Relaxed crystal structures

Ba3Pt7B2 (R-3m), relaxed in r2SCAN:
{"group": "R-3m", "cell": {"a": 5.7, "c": 23.711}, "sites": [["Ba", "3a", 0, 0, 0], ["Ba", "6c", 0, 0, 0.1435], ["Pt", "3b", 0, 0, 0.5], ["Pt", "18h", 0.1644, 0.8356, 0.3963], ["B", "6c", 0, 0, 0.3297]]}

BaNi2Sn2 (C2/m), relaxed in r2SCAN:
{"group": "C2/m", "cell": {"a": 11.741, "b": 4.39, "c": 4.743, "beta": 107.21}, "sites": [["Ba", "2a", 0, 0, 0], ["Ni", "4i", 0.2509, 0, 0.8438], ["Sn", "4i", 0.3366, 0, 0.398]]}

BaNi2Sn2 (P4/nmm), relaxed in r2SCAN:
{"group": "P4/nmm", "origin": 2, "cell": {"a": 4.588, "c": 10.531}, "sites": [["Ba", "2c", 0.25, 0.25, 0.244], ["Ni", "2a", 0.75, 0.25, 0], ["Sn", "2c", 0.25, 0.25, 0.8865], ["Sn", "2b", 0.75, 0.25, 0.5], ["Ni", "2c", 0.25, 0.25, 0.6253]]}

BaThCd4 (P6/mmm), relaxed in r2SCAN:
{"group": "P6/mmm", "cell": {"a": 5.017, "c": 8.292}, "sites": [["Ba", "1a", 0, 0, 0], ["Th", "1b", 0, 0, 0.5], ["Cd", "4h", "1/3", "2/3", 0.3029]]}

BaLaIr4Ge4 (P4/mmm), relaxed in r2SCAN:
{"group": "P4/mmm", "cell": {"a": 4.201, "c": 11.273}, "sites": [["Ba", "1a", 0, 0, 0], ["La", "1d", 0.5, 0.5, 0.5], ["Ir", "4i", 0, 0.5, 0.2669], ["Ge", "2g", 0, 0, 0.3786], ["Ge", "2h", 0.5, 0.5, 0.1502]]}
